Relaxed point defects in Ca3Ta4O12F2 (R-3m)

Each is one defect in a periodic cell, named by the atoms that it adds and removes. Nearby atoms may have rearranged, and its site needn't be the most stable one. Unless it was free, the lattice is the bulk crystal's, which may come from another functional.

One interstitial O atom (Ca12F8O49Ta16, charge -1, atomic moments summing to 0.9 μB), loosely relaxed in r2SCAN:
85
Lattice="0 8.5698 5.9366 7.4216 -4.2849 5.9366 7.4216 4.2849 -5.9366" pbc="T T T"
F 7.432 4.256 -3.476
Ca 5.541 5.211 -2.864
Ta 7.4 8.568 -2.942
O 9.697 2.948 -1.938
O 4.993 3.015 -1.856
O 7.335 6.877 -1.924
O 7.407 2.688 -0.477
O 8.771 5.074 -0.472
O 6.023 5.065 -0.414
Ta 11.134 0.038 0.016
Ta 1.892 3.202 -0.011
Ta 5.52 3.201 -0.013
Ta 9.237 3.217 -0.03
Ta 7.409 6.426 0.008
Ta 5.523 9.646 0.137
O 2.333 1.321 0.439
O 5.082 1.321 0.436
O 9.744 1.342 0.422
O 12.519 1.346 0.438
O 11.127 3.717 0.362
O 8.788 7.756 0.372
O 7.436 10.124 0.399
O 6.022 7.773 0.507
O 3.707 3.722 0.579
O 3.711 -0.502 1.896
O 11.126 -0.487 1.917
O 1.394 3.38 1.941
O 6.032 3.373 1.932
O 8.907 3.509 1.896
O 13.345 3.526 1.906
O 7.463 5.949 1.925
O 9.692 9.86 1.907
O 5.556 10.098 2.146
F 11.145 6.374 2.416
F 7.412 -0.028 2.458
F 3.711 6.43 2.486
Ca 11.118 4.173 2.708
Ca 1.836 1.123 2.895
Ca 5.583 1.122 2.889
Ca 7.267 -2.174 3.024
Ca 3.702 4.296 3.03
Ta 7.44 4.28 2.991
Ca 5.564 7.55 2.974
Ca 7.592 10.671 2.998
Ca 9.297 0.928 3.078
Ca 9.288 7.359 3.112
Ca 12.989 7.355 3.146
F 11.131 2.092 3.44
F 3.711 2.119 3.497
F 7.485 8.513 3.558
O 5.149 -1.33 4.005
O 7.502 2.593 4.014
O 1.494 5.096 3.971
O 5.931 5.103 3.964
O 3.699 9.01 3.955
O 11.151 8.999 4.002
O 9.82 -1.277 4.078
O 8.79 5.141 4.094
O 13.498 5.154 4.116
O 11.14 4.778 5.038
O 7.427 -1.594 5.478
O 6.068 0.794 5.47
O 8.817 0.783 5.526
O 3.714 4.826 5.492
O 2.329 7.215 5.476
O 5.089 7.221 5.464
O 9.787 7.193 5.522
O 12.49 7.195 5.544
Ta 5.593 -1.06 5.919
Ta 7.43 2.145 5.948
Ta 1.846 5.341 5.91
Ta 5.585 5.351 5.907
Ta 3.706 8.549 5.912
Ta 9.332 5.362 6.058
O 6.058 3.48 6.307
O 7.418 5.845 6.302
O 8.824 3.491 6.437
O 11.134 4.962 7.038
O 5.173 5.598 7.838
O 7.382 1.671 7.867
O 9.282 5.815 8.066
Ta 11.128 6.318 8.742
Ca 9.283 3.277 8.89
Ta 3.718 6.396 8.88
F 7.37 4.235 9.504

One interstitial Ca atom (Ca13F8O48Ta16, charge +2), loosely relaxed in r2SCAN:
85
Lattice="0 8.5698 5.9366 7.4216 -4.2849 5.9366 7.4216 4.2849 -5.9366" pbc="T T T"
F 7.434 4.279 -3.524
Ca 7.406 2.146 -2.968
O 5.157 2.97 -1.923
O 9.676 2.981 -1.931
O 7.42 6.904 -1.929
O 5.904 5.161 -0.453
O 7.401 2.739 -0.432
O 8.75 5.076 -0.439
Ta 3.704 0.01 0.012
Ta 5.56 3.222 -0.002
Ta 9.273 3.215 -0.016
Ta 7.414 6.427 -0.008
Ta 9.27 9.642 0.009
O 9.746 1.347 0.428
O 12.519 1.347 0.432
O 2.357 1.387 0.432
O 5.055 1.388 0.431
O 11.131 3.748 0.42
O 5.911 7.703 0.439
O 8.748 7.784 0.424
O 7.402 10.121 0.431
O 3.709 3.888 0.451
O 3.708 -0.464 1.925
O 11.131 -0.437 1.935
O 5.979 3.449 1.92
O 8.894 3.444 1.929
O 13.365 3.443 1.93
O 1.44 3.455 1.921
O 7.424 5.956 1.916
O 5.153 9.883 1.921
O 9.681 9.871 1.923
F 3.709 6.433 2.294
F 7.407 -0.007 2.41
F 11.131 6.449 2.409
Ca 9.261 1.064 2.822
Ca 13.003 1.071 2.82
Ca 11.134 4.305 2.811
Ca 7.432 -2.139 2.97
Ta 11.129 -2.139 2.966
Ca 1.851 1.079 2.963
Ca 5.572 1.088 2.953
Ta 7.422 4.29 2.966
Ca 9.268 7.492 2.956
Ca 12.991 7.491 2.973
Ca 3.704 4.268 3.102
Ca 1.839 7.511 3.121
Ca 5.579 7.51 3.117
F 3.711 2.127 3.519
F 7.436 8.58 3.522
F 11.129 2.149 3.635
O 5.161 -1.305 4.007
O 9.687 -1.307 4.014
O 7.419 2.62 4.008
O 1.467 5.143 4
O 5.949 5.141 3.998
O 8.859 5.132 4.012
O 13.397 5.128 4.011
O 3.706 9.015 4.001
O 11.131 9.041 4.011
O 7.438 -1.548 5.502
O 6.093 0.79 5.503
O 8.928 0.873 5.491
O 11.13 4.691 5.494
O 3.707 4.831 5.503
O 2.319 7.232 5.506
O 5.092 7.232 5.507
O 9.785 7.19 5.512
O 12.484 7.192 5.504
Ta 5.569 -1.063 5.917
Ta 9.277 -1.059 5.935
Ta 7.424 2.152 5.933
Ca 11.13 2.154 5.932
Ta 5.564 5.36 5.943
Ta 9.275 5.358 5.935
Ta 12.983 5.353 5.935
Ta 11.137 8.568 5.924
O 8.931 3.415 6.378
O 6.086 3.499 6.36
O 7.434 5.837 6.364
O 7.412 1.675 7.856
O 5.157 5.589 7.858
O 9.678 5.601 7.861
Ta 7.417 0.006 8.902
Ta 3.71 6.428 8.902
F 7.404 4.297 9.46

One interstitial Ta atom (Ca12F8O48Ta17, charge +5), loosely relaxed in r2SCAN:
85
Lattice="0 8.5698 5.9366 7.4216 -4.2849 5.9366 7.4216 4.2849 -5.9366" pbc="T T T"
F 7.462 4.222 -3.491
Ca 5.673 5.35 -3.048
Ca 7.52 2.116 -2.798
O 5.266 2.707 -1.917
O 9.72 2.973 -1.91
O 7.331 6.907 -1.934
O 5.99 4.941 -0.594
O 8.767 5.075 -0.465
O 7.533 2.634 -0.39
Ta 7.36 6.24 -0.084
Ta 5.666 3.042 -0.004
Ta 9.376 3.215 0.022
Ta 11.224 0.073 0.061
Ta 2.042 3.186 0.079
Ta 9.226 9.529 0.081
O 11.242 3.777 0.322
O 5.322 7.458 0.284
O 5.078 1.221 0.382
O 12.662 1.359 0.4
O 8.554 7.735 0.446
O 2.352 1.379 0.454
O 7.287 10.008 0.475
O 9.879 1.403 0.579
O 3.857 3.7 0.593
O 7.22 5.922 1.85
O 4.928 9.66 1.839
O 3.689 -0.501 1.903
O 6.158 3.216 1.915
O 1.483 3.525 1.932
O 13.412 3.49 1.863
O 9.014 3.622 1.928
O 11.307 -0.411 1.984
F 3.517 6.483 1.979
O 9.65 9.786 1.987
F 11.1 6.528 2.387
F 7.516 0.064 2.463
Ca 11.287 4.39 2.634
Ca 5.532 0.965 2.779
Ca 9.352 1.098 2.921
Ca 9.146 7.439 2.876
Ca 7.524 -2.063 3.04
Ca 1.916 0.968 2.958
Ca 3.662 4.186 3.038
Ta 7.43 4.272 2.957
Ca 5.498 7.458 3.01
Ta 3.715 10.703 2.974
Ca 1.681 7.414 3.298
F 3.746 2.073 3.488
F 7.319 8.519 3.469
O 5.252 -1.31 3.941
O 5.84 4.998 3.947
F 11.173 2.339 3.957
O 13.328 5.075 3.995
O 8.671 5.351 4.039
O 3.483 8.999 3.998
O 9.821 -1.138 4.082
O 7.738 2.711 4.104
O 1.413 5.124 4.065
O 11.265 9.098 4.09
O 10.92 4.641 5.35
O 4.97 7.144 5.351
O 7.576 -1.412 5.477
O 6.249 0.833 5.466
O 3.627 4.715 5.538
O 12.418 7.116 5.532
O 9.745 7.373 5.503
O 2.229 7.154 5.61
O 9.432 1.254 5.664
Ta 5.687 -1.085 5.844
Ta 10.779 2.76 5.936
Ta 5.458 5.318 5.866
Ta 12.951 5.353 5.908
Ta 9.096 5.672 5.93
Ta 3.651 8.49 5.906
Ta 7.44 2.175 5.967
O 6.182 3.518 6.339
O 7.299 5.968 6.358
O 9.083 3.578 6.523
O 5.057 5.517 7.78
O 9.586 5.884 7.826
O 7.501 1.715 7.881
Ta 7.413 0.011 8.903
Ca 5.49 3.348 8.898
Ta 3.726 6.398 8.899
F 7.349 4.364 9.482

One interstitial Ta atom (Ca12F8O48Ta17, charge +4, atomic moments summing to 0.8 μB), loosely relaxed in r2SCAN:
85
Lattice="0 8.5698 5.9366 7.4216 -4.2849 5.9366 7.4216 4.2849 -5.9366" pbc="T T T"
F 7.462 4.219 -3.499
Ca 5.669 5.366 -3.062
Ca 7.51 2.117 -2.801
O 5.259 2.728 -1.918
O 9.718 2.987 -1.907
O 7.348 6.902 -1.945
O 5.974 4.96 -0.57
O 7.522 2.641 -0.396
O 8.734 5.083 -0.449
Ta 7.309 6.297 -0.071
Ta 5.657 3.055 -0.003
Ta 9.361 3.245 0.024
Ta 11.205 0.065 0.056
Ta 2.018 3.251 0.066
Ta 9.234 9.541 0.072
O 11.232 3.786 0.334
O 5.497 7.516 0.259
O 5.08 1.233 0.388
O 2.36 1.405 0.44
O 12.649 1.358 0.398
O 8.576 7.743 0.452
O 7.305 10.031 0.475
O 9.871 1.411 0.564
O 3.848 3.722 0.568
O 4.95 9.685 1.843
O 3.682 -0.493 1.9
O 6.144 3.233 1.913
O 1.48 3.507 1.943
O 13.41 3.479 1.869
O 9.01 3.605 1.943
O 7.239 5.931 1.865
O 11.295 -0.411 1.983
F 3.515 6.384 2.038
O 9.647 9.798 1.984
F 11.098 6.513 2.401
F 7.522 0.07 2.478
Ca 11.28 4.367 2.687
Ca 5.536 0.975 2.786
Ca 9.137 7.427 2.864
Ca 1.898 1 2.959
Ca 9.361 1.118 2.956
Ta 7.427 4.275 2.957
Ca 5.479 7.454 2.972
Ta 3.715 10.706 2.97
Ca 7.544 -2.058 3.059
Ca 3.649 4.202 3.051
Ca 1.705 7.41 3.246
F 3.747 2.076 3.494
F 7.311 8.514 3.456
O 5.242 -1.302 3.945
F 11.267 2.274 3.896
O 5.846 5.007 3.95
O 13.335 5.1 3.984
O 8.696 5.329 4.038
O 3.499 8.997 3.985
O 9.804 -1.159 4.069
O 7.702 2.706 4.098
O 1.418 5.119 4.061
O 11.248 9.098 4.085
O 10.947 4.631 5.373
O 4.97 7.153 5.364
O 7.559 -1.421 5.478
O 6.224 0.831 5.467
O 3.635 4.722 5.537
O 12.415 7.119 5.529
O 9.745 7.35 5.507
O 2.232 7.163 5.597
O 9.307 1.138 5.669
Ta 5.671 -1.084 5.854
Ta 10.797 2.721 5.931
Ta 5.471 5.33 5.872
Ta 12.972 5.335 5.911
Ta 9.117 5.627 5.933
Ta 3.635 8.515 5.903
Ta 7.45 2.152 5.963
O 6.18 3.522 6.344
O 7.316 5.954 6.357
O 9.074 3.554 6.509
O 5.061 5.53 7.784
O 9.592 5.855 7.828
O 7.479 1.718 7.889
Ta 7.413 0.01 8.9
Ca 5.504 3.321 8.903
Ta 3.721 6.407 8.899
F 7.362 4.359 9.47

F in place of one Ca atom (Ca11F9O48Ta16, charge -1), loosely relaxed in r2SCAN:
84
Lattice="0 8.5698 5.9366 7.4216 -4.2849 5.9366 7.4216 4.2849 -5.9366" pbc="T T T"
F 7.305 4.305 -3.503
Ca 7.317 2.172 -2.878
O 9.559 2.921 -1.986
O 7.296 6.89 -1.924
O 5.13 2.903 -1.818
F 4.787 5.732 -0.889
O 8.698 5.059 -0.496
O 7.358 2.69 -0.425
O 5.969 5.066 -0.347
Ta 9.285 3.185 -0.008
Ta 7.567 6.527 -0.003
Ta 5.54 9.604 0.013
Ta 5.509 2.974 0.113
O 11.109 3.748 0.148
O 2.298 1.353 0.334
O 12.529 1.41 0.323
O 9.772 1.356 0.432
O 8.887 7.77 0.389
O 7.436 10.149 0.447
O 3.718 3.664 0.505
O 6.082 7.769 0.475
O 5.08 1.205 0.554
O 3.491 -0.506 1.836
O 8.737 3.455 1.83
O 13.526 3.464 1.754
O 11.264 -0.434 1.89
O 1.432 3.386 1.916
O 7.439 5.962 1.885
O 9.718 9.831 1.855
O 5.947 3.385 1.985
O 5.209 9.925 1.963
F 11.111 6.551 2.29
F 7.449 0.087 2.445
F 3.662 6.444 2.424
Ca 12.915 1.343 2.713
Ca 1.824 1.02 2.81
Ta 11.141 -2.069 2.949
Ca 5.569 7.464 2.935
Ta 11.077 10.722 2.939
Ca 9.293 1.219 3.027
Ca 3.654 4.284 2.974
Ta 7.449 4.314 2.967
Ta 14.811 4.278 2.953
Ca 12.97 7.299 2.999
Ca 9.32 7.41 3.025
Ca 5.612 1.145 3.085
F 11.077 2.357 3.145
F 3.642 2.104 3.465
F 7.436 8.554 3.457
O 5.155 -1.204 3.874
O 9.787 -1.139 4.016
O 7.485 2.652 4.038
O 1.474 5.042 3.98
O 5.933 5.156 3.962
O 3.665 9.059 3.965
O 11.134 9.069 3.993
O 13.48 5.126 4.073
O 8.749 5.195 4.084
O 7.435 -1.528 5.343
O 6.059 0.869 5.441
O 2.239 7.246 5.372
O 5.03 7.242 5.422
O 3.696 4.877 5.451
O 12.516 7.214 5.47
O 9.765 7.265 5.487
O 8.829 0.853 5.578
O 11.107 4.883 5.74
Ta 5.552 -0.976 5.831
Ta 9.248 -1.046 5.907
Ta 1.832 5.415 5.894
Ta 5.546 5.357 5.903
Ta 3.629 8.516 5.859
Ta 11.188 8.59 5.898
Ta 7.456 2.202 5.97
Ta 9.26 5.428 5.954
O 6.039 3.522 6.339
O 8.778 3.555 6.443
O 7.379 5.938 6.386
O 5.109 5.672 7.796
O 7.39 1.699 7.88
O 9.601 5.705 7.919
Ca 9.272 3.356 8.842
Ca 7.297 6.472 8.79
F 7.33 4.311 9.343

F in place of one Ca atom (Ca11F9O48Ta16, charge -3), loosely relaxed in r2SCAN:
84
Lattice="0 8.5698 5.9366 7.4216 -4.2849 5.9366 7.4216 4.2849 -5.9366" pbc="T T T"
F 7.404 4.24 -3.485
Ta 7.395 8.513 -2.955
Ta 3.712 2.155 -2.943
Ca 9.266 5.341 -2.946
O 9.625 2.907 -1.989
O 7.363 6.792 -1.956
O 5.06 3.042 -1.849
O 7.391 2.653 -0.486
O 8.802 5.037 -0.498
O 6.043 5.066 -0.325
Ta 3.704 -0.017 0.031
Ta 1.856 3.199 0.022
Ta 5.564 3.194 0.023
Ta 9.272 3.177 -0.033
Ta 7.426 6.394 0.002
Ta 5.579 9.587 0.098
O 11.131 3.642 0.197
O 8.778 7.792 0.189
O 9.746 1.295 0.426
O 12.515 1.296 0.426
O 2.323 1.329 0.456
O 5.091 1.332 0.458
O 3.708 3.718 0.515
O 7.454 10.155 0.491
O 6.099 7.721 0.61
F 11.111 7.612 1.665
O 8.769 3.359 1.844
O 13.501 3.36 1.839
O 9.719 9.981 1.804
O 11.131 -0.516 1.895
O 7.666 5.856 1.888
O 3.709 -0.439 1.958
O 1.485 3.393 1.989
O 5.932 3.399 1.992
O 5.301 9.916 2.078
F 7.439 -0.047 2.454
F 3.711 6.509 2.474
Ca 9.289 1.16 2.899
Ca 12.974 1.164 2.897
Ca 3.713 4.317 2.907
Ca 12.784 7.093 2.94
Ca 7.569 10.62 2.877
Ta 11.135 10.656 2.945
Ca 5.573 1.047 2.992
Ta 7.452 4.228 2.974
Ca 9.472 7.088 2.979
Ca 1.817 7.552 3.058
Ca 5.588 7.569 3.068
F 11.134 5.748 3.34
F 7.618 8.443 3.406
F 3.71 2.15 3.501
F 11.131 1.918 3.631
O 5.219 -1.372 3.944
O 1.443 5.231 3.902
O 5.984 5.229 3.912
O 7.47 2.51 3.983
O 11.125 9.04 4.026
O 3.722 9.053 4.031
O 9.775 -1.246 4.082
O 8.702 4.973 4.218
O 13.556 4.977 4.209
O 3.714 4.912 5.338
O 7.449 -1.631 5.447
O 6.034 0.754 5.437
O 2.313 7.267 5.446
O 9.764 7.138 5.536
O 12.5 7.143 5.535
O 5.108 7.266 5.466
O 8.793 0.78 5.614
Ta 5.57 -1.105 5.906
Ta 7.409 2.113 5.938
Ta 1.869 5.343 5.864
Ta 5.571 5.354 5.868
Ta 11.133 8.518 5.917
O 11.136 4.786 5.979
Ta 9.282 5.294 6.04
O 6.056 3.504 6.158
O 7.393 5.87 6.434
O 8.746 3.432 6.546
O 7.182 1.568 7.823
O 5.124 5.677 7.752
O 9.543 5.619 8.021
Ca 7.281 6.332 8.828
F 7.217 4.153 9.344

F in place of one Ca atom (Ca11F9O48Ta16, charge -4, atomic moments summing to 0.8 μB), loosely relaxed in r2SCAN:
84
Lattice="0 8.5698 5.9366 7.4216 -4.2849 5.9366 7.4216 4.2849 -5.9366" pbc="T T T"
F 7.398 4.236 -3.489
Ca 9.265 5.354 -2.967
Ta 7.396 8.513 -2.959
Ta 3.715 2.16 -2.949
O 9.611 2.872 -2.002
O 7.321 6.782 -1.964
O 5.037 3.017 -1.811
O 7.385 2.652 -0.486
O 8.807 5.035 -0.528
O 6.045 5.068 -0.291
Ta 3.705 0.001 0.036
Ta 1.857 3.212 0.023
Ta 5.576 3.207 0.04
Ta 9.279 3.18 -0.035
Ta 7.445 6.396 0.005
O 8.779 7.798 0.123
Ta 5.582 9.574 0.106
O 11.134 3.646 0.18
O 9.755 1.293 0.421
O 12.519 1.299 0.413
O 2.319 1.33 0.457
O 5.092 1.328 0.481
O 3.711 3.725 0.53
O 7.468 10.16 0.51
O 6.114 7.717 0.633
F 11.08 7.539 1.678
O 13.536 3.349 1.8
O 8.752 3.352 1.825
O 9.738 9.986 1.772
O 11.14 -0.51 1.894
O 7.716 5.846 1.882
O 3.705 -0.438 1.959
O 1.513 3.371 2.01
O 5.909 3.375 2.028
O 5.311 9.922 2.096
F 7.445 -0.048 2.442
F 3.707 6.523 2.459
Ca 9.291 1.162 2.882
Ca 12.983 1.194 2.856
Ca 3.71 4.322 2.901
Ca 7.583 10.611 2.868
Ta 11.129 10.644 2.937
Ca 5.568 1.048 2.966
Ta 7.453 4.228 2.987
Ca 9.468 7.047 3.044
Ca 12.772 7.077 2.964
Ca 1.831 7.585 3.079
Ca 5.568 7.591 3.076
F 11.138 5.709 3.379
F 7.624 8.434 3.412
F 3.708 2.143 3.516
F 11.137 1.934 3.605
O 5.233 -1.377 3.911
O 1.461 5.267 3.867
O 5.964 5.265 3.88
O 7.513 2.501 3.982
O 3.72 9.045 4.025
O 11.13 9.017 4.016
O 9.797 -1.209 4.093
O 13.572 4.973 4.227
O 8.674 4.976 4.259
O 3.714 4.92 5.338
O 7.465 -1.631 5.422
O 6.037 0.759 5.408
O 2.31 7.284 5.435
O 9.765 7.136 5.549
O 12.502 7.136 5.532
O 5.111 7.28 5.463
O 8.796 0.79 5.657
Ta 1.863 5.361 5.833
Ta 5.578 5.373 5.848
Ta 5.574 -1.097 5.879
Ta 7.401 2.121 5.944
Ta 11.142 8.516 5.914
O 11.138 4.786 6.025
O 6.053 3.514 6.107
Ta 9.283 5.294 6.077
O 7.376 5.889 6.45
O 8.733 3.435 6.577
O 5.105 5.647 7.736
O 7.13 1.565 7.816
O 9.49 5.626 8.077
Ca 7.266 6.327 8.83
F 7.197 4.14 9.355

F in place of one Ta atom (Ca12F9O48Ta15, charge -2, atomic moments summing to 1.6 μB), loosely relaxed in r2SCAN:
84
Lattice="0 8.5698 5.9366 7.4216 -4.2849 5.9366 7.4216 4.2849 -5.9366" pbc="T T T"
F 7.427 4.28 -3.443
Ta 7.431 8.517 -2.952
Ca 5.559 5.333 -2.948
Ca 9.353 5.269 -2.879
O 9.625 2.925 -1.887
O 5.102 2.976 -1.9
O 7.371 6.837 -1.897
O 7.41 2.682 -0.428
O 6.04 5.077 -0.405
O 8.798 5.066 -0.389
F 3.254 0.852 -0.02
Ta 9.263 3.195 0.017
Ta 12.973 3.175 0.028
Ta 5.56 3.27 -0.02
Ta 5.595 9.666 -0.01
Ta 7.496 6.506 0.054
O 11.125 3.724 0.449
O 6.032 7.793 0.449
O 7.416 10.162 0.426
O 5.597 1.312 0.543
O 9.742 1.336 0.465
O 12.514 1.318 0.497
O 3.696 3.543 0.495
O 8.817 7.765 0.513
O 2.062 1.292 0.671
O 5.259 10.095 1.846
O 11.07 -0.507 1.902
O 1.387 3.381 1.892
O 5.935 3.511 1.94
O 7.378 5.936 1.949
O 9.69 9.994 1.866
O 8.87 3.387 1.956
O 13.358 3.398 1.97
O 3.756 -0.296 2.225
F 3.727 6.279 2.313
F 11.14 6.422 2.431
F 7.455 -0.041 2.509
Ta 3.704 -1.995 2.902
Ca 5.546 1.021 2.924
Ca 9.327 1.036 2.854
Ca 9.329 7.595 2.944
Ca 7.418 10.698 2.929
Ca 7.431 -2.162 3.047
Ta 7.398 4.25 2.978
Ca 11.136 4.281 2.979
Ca 5.559 7.412 2.963
Ta 3.722 10.556 3.003
Ca 3.732 4.235 3.064
Ca 12.929 7.568 3.066
F 7.413 8.563 3.447
F 11.125 2.133 3.533
O 3.832 8.807 3.544
F 3.743 2.141 3.645
O 7.407 2.567 4.027
O 1.5 4.833 4.045
O 8.887 5.116 3.977
O 13.402 5.148 3.98
O 11.098 9.072 4.017
O 5.22 -1.4 4.074
O 9.681 -1.448 4.063
O 5.978 4.988 4.07
O 2.063 7.192 5.117
O 5.299 7.202 5.398
O 9.734 7.236 5.426
O 12.508 7.241 5.417
O 7.418 -1.601 5.51
O 8.85 0.803 5.485
O 11.134 4.852 5.506
O 3.746 4.968 5.492
O 6.066 0.77 5.564
Ta 1.867 5.576 5.847
Ta 9.246 -1.013 5.907
Ta 9.292 5.388 5.894
Ta 11.126 8.562 5.929
Ta 7.396 2.153 5.965
Ta 5.58 5.33 5.997
O 8.775 3.523 6.333
O 7.404 5.929 6.336
O 6.031 3.45 6.456
O 9.604 5.667 7.812
O 7.536 1.611 7.857
O 5.172 5.598 7.895
Ca 9.389 3.296 8.796
F 7.435 4.256 9.341

F in place of one Ta atom (Ca12F9O48Ta15, charge -4), loosely relaxed in r2SCAN:
84
Lattice="0 8.5698 5.9366 7.4216 -4.2849 5.9366 7.4216 4.2849 -5.9366" pbc="T T T"
F 7.372 4.168 -3.443
Ta 3.776 2.161 -2.959
Ca 7.387 2.126 -2.559
Ca 5.555 5.177 -2.648
O 7.281 6.818 -1.977
O 9.607 2.737 -1.873
O 5.207 2.885 -1.802
O 8.776 5.037 -0.507
O 6.01 5.029 -0.332
O 7.426 2.653 -0.213
Ta 3.659 -0.003 0.024
Ta 11.217 0.022 0.002
Ta 5.556 9.607 0.001
O 11.192 3.785 0.108
Ta 7.434 6.334 0.119
Ta 9.307 3.246 0.152
O 12.6 1.38 0.266
Ta 5.575 3.188 0.289
O 8.806 7.76 0.268
O 7.413 10.154 0.297
O 2.249 1.345 0.392
O 6.032 7.761 0.386
O 5.022 1.292 0.519
O 9.857 1.336 0.464
O 3.665 3.726 0.462
O 13.388 3.51 1.764
O 9.664 9.818 1.823
O 3.416 -0.496 1.941
O 1.325 3.342 1.869
O 7.481 6.147 1.924
O 5.238 9.884 1.938
O 11.401 -0.412 1.974
O 9.305 3.371 1.983
O 5.704 3.29 2.108
F 11.206 6.384 2.234
F 3.654 6.473 2.311
F 7.441 0.039 2.407
Ca 9.265 7.448 2.683
Ca 1.774 1.102 2.834
Ca 9.377 1.118 2.785
Ca 5.662 7.397 2.766
Ca 12.934 7.535 2.944
Ta 11.048 10.654 2.932
Ca 5.558 1.145 3.015
Ta 14.763 4.166 2.97
Ca 3.797 4.328 3.011
Ca 11.017 4.344 3.191
F 3.591 2.13 3.506
F 7.464 8.51 3.526
F 11.201 2.134 3.627
O 5.165 -1.277 3.826
F 7.56 3.748 3.794
O 7.583 2.304 3.925
O 1.419 5.072 3.9
O 5.664 5.452 3.949
O 9.808 -1.155 3.982
O 13.306 5.029 3.984
O 9.23 5.575 4.031
O 11.063 8.938 3.986
O 3.756 9.041 4.033
O 7.452 -1.556 5.266
O 6.098 0.83 5.386
O 2.31 7.213 5.352
O 12.512 7.187 5.401
O 3.662 4.795 5.466
O 8.815 0.821 5.648
O 11.131 4.792 5.634
Ta 5.592 -1.031 5.782
Ta 1.827 5.351 5.821
Ta 5.547 5.364 5.773
O 5.042 7.259 5.8
Ta 9.27 -1.041 5.875
Ta 9.245 5.459 5.86
O 9.776 7.31 5.935
Ta 7.439 2.184 6.045
O 6.017 3.481 6.21
O 8.773 3.537 6.371
O 7.385 5.872 6.365
O 7.306 1.69 7.881
O 5.084 5.469 7.862
O 9.717 5.589 7.951
Ca 7.246 6.438 8.741
Ca 9.351 3.384 8.887
F 7.394 4.304 9.376

F in place of one Ta atom (Ca12F9O48Ta15, charge -6), loosely relaxed in r2SCAN:
84
Lattice="0 8.5698 5.9366 7.4216 -4.2849 5.9366 7.4216 4.2849 -5.9366" pbc="T T T"
F 7.417 4.274 -3.475
Ca 5.559 5.358 -2.871
Ca 9.286 5.359 -2.921
Ca 7.409 2.144 -2.807
O 5.145 2.947 -1.89
O 9.691 2.934 -1.901
O 7.406 6.932 -1.909
O 8.8 5.078 -0.458
O 7.419 2.684 -0.417
O 6.036 5.079 -0.449
Ta 5.584 3.232 0.131
Ta 9.255 3.233 0.114
Ta 7.421 6.395 0.097
O 5.093 1.319 0.402
O 9.747 1.317 0.391
O 2.335 1.35 0.429
O 12.508 1.352 0.418
O 3.686 3.76 0.393
O 11.156 3.762 0.366
O 6.01 7.779 0.37
O 8.833 7.778 0.355
O 7.423 10.148 0.388
O 3.615 -0.446 1.944
O 11.228 -0.435 1.95
O 9.093 3.334 1.949
O 1.423 3.366 1.93
O 13.401 3.373 1.925
O 7.426 6.209 1.933
O 5.225 9.922 1.931
O 9.627 9.907 1.919
O 5.757 3.332 1.965
F 7.422 -0.071 2.182
F 3.654 6.461 2.178
F 11.188 6.46 2.151
Ca 5.627 1.156 2.809
Ca 9.222 1.158 2.793
Ca 3.817 4.302 2.83
Ca 11.03 4.301 2.798
Ca 5.615 7.414 2.774
Ca 9.235 7.415 2.759
F 3.713 2.144 3.538
F 11.126 2.154 3.539
F 7.428 8.556 3.537
O 7.43 2.001 3.9
O 5.459 5.455 3.905
O 9.407 5.458 3.91
O 5.162 -1.284 3.975
O 9.686 -1.271 3.986
O 1.48 5.117 3.966
O 13.348 5.117 3.97
O 3.752 9.02 3.996
O 11.095 9.008 3.988
F 7.431 4.287 4.768
O 7.423 -1.595 5.427
O 2.332 7.226 5.431
O 12.51 7.224 5.438
O 6.039 0.792 5.693
O 8.813 0.796 5.707
Ta 7.426 2.258 5.731
O 3.705 4.824 5.671
O 11.137 4.822 5.704
Ta 5.665 5.305 5.737
Ta 9.187 5.305 5.74
O 5.091 7.234 5.734
O 9.758 7.228 5.752
Ta 5.577 -1.048 5.901
Ta 9.264 -1.047 5.912
Ta 1.88 5.355 5.897
Ta 12.966 5.356 5.908
Ta 3.724 8.549 5.921
Ta 11.122 8.552 5.921
O 5.948 3.434 6.437
O 8.893 3.435 6.453
O 7.422 5.978 6.46
O 7.414 1.682 7.849
O 5.151 5.571 7.852
O 9.684 5.575 7.874
Ca 5.577 3.209 8.743
Ca 9.261 3.215 8.752
Ca 7.422 6.411 8.761
Ta 7.411 0.016 8.859
Ta 3.714 6.406 8.866
Ta 11.126 6.417 8.871
F 7.414 4.279 9.421
